Relaxed point defects in Hf3Rh4Si4 (Immm)

Each is one defect in a periodic cell, named by the atoms that it adds and removes. Nearby atoms may have rearranged, and its site needn't be the most stable one. Unless it was free, the lattice is the bulk crystal's, which may come from another functional.

One Hf vacancy (Hf14Rh20Si20), relaxed in r2SCAN:
54
Lattice="6.4649 3.4109 5.7477 -6.4649 3.4109 5.7477 0 -13.6436 -3.8318" pbc="T T T"
Si 0 -12.362 -1.916
Si 0 -8.089 -1.906
Si -2.846 -10.225 -0.011
Hf 0 -10.235 0.043
Si 2.846 -10.225 -0.011
Hf -1.579 -6.822 0
Hf 1.579 -6.822 0
Hf 0 -3.409 -0.043
Rh -2.247 -8.851 1.884
Rh 2.247 -8.851 1.884
Si -3.634 -6.826 1.917
Si 3.634 -6.826 1.917
Si 0 -5.555 1.906
Rh -2.224 -4.79 1.918
Rh 2.224 -4.79 1.918
Rh -2.236 -2.034 1.909
Rh 2.236 -2.034 1.909
Si 0 -1.282 1.916
Si 0 -8.137 1.958
Rh -4.229 -8.199 3.838
Rh 4.229 -8.199 3.838
Hf -1.581 -6.852 3.832
Hf 1.581 -6.852 3.832
Rh -4.241 -5.442 3.829
Rh 4.241 -5.442 3.829
Si -2.831 -3.407 3.831
Hf 0 -3.435 3.826
Si 2.831 -3.407 3.831
Hf -1.598 -0.007 3.807
Hf 1.598 -0.007 3.807
Rh -4.218 -1.382 3.864
Rh 4.218 -1.382 3.864
Rh -4.237 1.381 3.86
Rh 4.237 1.381 3.86
Rh -2.209 -4.779 5.731
Rh 2.209 -4.779 5.731
Si 0 -1.258 5.728
Rh -2.228 2.029 5.719
Rh 2.228 2.029 5.719
Si 0 -5.563 5.767
Rh -2.209 -2.043 5.765
Rh 2.209 -2.043 5.765
Si -3.619 -0.008 5.759
Si 3.619 -0.008 5.759
Si 0 1.301 5.776
Hf -4.867 3.418 5.773
Hf 4.867 3.418 5.773
Hf 0 -3.387 7.669
Hf -1.581 0.03 7.663
Hf 1.581 0.03 7.663
Si -2.679 3.411 7.664
Si 2.679 3.411 7.664
Si 0 1.315 9.537
Si 0 5.521 9.551

One Rh vacancy (Hf15Rh19Si20), relaxed in r2SCAN:
54
Lattice="6.4649 3.4109 5.7477 -6.4649 3.4109 5.7477 0 -13.6436 -3.8318" pbc="T T T"
Si 0.003 -12.358 -1.913
Si 0.001 -8.113 -1.924
Hf 0.022 -10.257 -0.014
Si -2.812 -10.175 0.025
Si 2.839 -10.214 0.011
Hf -1.607 -6.875 0.015
Hf 1.589 -6.866 0.018
Hf 0.014 -3.424 0.001
Hf -4.835 -10.173 1.915
Hf 4.894 -10.23 1.919
Rh 2.234 -8.852 1.921
Si -0.069 -8.176 1.923
Si -3.666 -6.915 1.915
Si 3.653 -6.815 1.916
Si 0.004 -5.571 1.909
Rh -2.241 -4.853 1.917
Rh 2.233 -4.788 1.911
Rh -2.205 -2.059 1.921
Rh 2.265 -2.015 1.908
Si 0.026 -1.277 1.899
Rh 4.244 -8.198 3.824
Hf -1.606 -6.873 3.812
Hf 1.598 -6.848 3.817
Rh -4.236 -5.448 3.812
Si -2.83 -3.415 3.829
Hf -0.013 -3.406 3.789
Si 2.818 -3.384 3.818
Rh -4.231 -1.384 3.839
Hf -1.575 -0.002 3.832
Hf 1.61 -0.007 3.835
Rh -4.202 1.389 3.828
Rh 4.252 1.385 3.791
Rh -4.23 -8.195 3.853
Rh 4.225 -5.424 3.862
Rh 4.25 -1.389 3.868
Si -0.01 -5.549 5.718
Rh -2.224 -4.786 5.728
Rh 2.21 -4.777 5.721
Rh -2.232 -2.011 5.749
Si 0.001 -1.285 5.745
Si -3.628 0.04 5.744
Si -0.002 1.318 5.744
Rh 2.262 2.019 5.744
Rh -2.222 2.171 5.734
Rh 2.222 -2.038 5.768
Si 3.659 -0.005 5.752
Si -2.791 3.446 7.636
Hf -0.001 -3.42 7.67
Hf -1.578 0.016 7.661
Hf 1.589 0.013 7.659
Hf 0.046 3.373 7.713
Si 2.846 3.4 7.666
Si 0.005 1.269 9.605
Si 0.025 5.542 9.605

One Si vacancy (Hf15Rh20Si19), relaxed in r2SCAN:
54
Lattice="6.4649 3.4109 5.7477 -6.4649 3.4109 5.7477 0 -13.6436 -3.8318" pbc="T T T"
Si 0 -8.07 -1.914
Si -2.837 -10.251 0.013
Si 2.837 -10.251 0.013
Hf 0 -10.161 -0.006
Hf -1.586 -6.796 0.005
Hf 1.586 -6.796 0.005
Hf 0 -3.391 0.048
Rh -2.218 -8.848 1.897
Rh 2.218 -8.848 1.897
Si 0 -8.088 1.925
Si -3.649 -6.814 1.915
Si 3.649 -6.814 1.915
Si 0 -5.537 1.938
Rh -2.239 -4.795 1.922
Rh 2.239 -4.795 1.922
Rh -2.257 -2.037 1.915
Rh 2.257 -2.037 1.915
Si 0 -1.277 1.92
Hf -1.575 0.064 3.746
Hf 1.575 0.064 3.746
Rh -4.258 -8.214 3.826
Rh 4.258 -8.214 3.826
Hf -1.601 -6.844 3.847
Hf 1.601 -6.844 3.847
Rh -4.262 -5.464 3.85
Rh 4.262 -5.464 3.85
Si -2.837 -3.423 3.834
Hf 0 -3.394 3.794
Si 2.837 -3.423 3.834
Rh -4.23 -1.368 3.826
Rh 4.23 -1.368 3.826
Rh -4.248 1.389 3.862
Rh 4.248 1.389 3.862
Rh -2.21 -2.03 5.732
Rh 2.21 -2.03 5.732
Si 0 -1.251 5.703
Si -3.616 -0.015 5.741
Si 3.616 -0.015 5.741
Si 0 1.304 5.705
Si 0 -5.537 5.775
Rh -2.232 -4.791 5.753
Rh 2.232 -4.791 5.753
Rh -2.232 2.042 5.757
Rh 2.232 2.042 5.757
Hf -4.889 3.458 5.833
Hf 4.889 3.458 5.833
Hf 0 -3.34 7.641
Hf -1.576 0.005 7.655
Hf 1.576 0.005 7.655
Si -2.802 3.436 7.667
Hf 0 3.429 7.666
Si 2.802 3.436 7.667
Si 0 1.309 9.579
Si 0 5.558 9.619
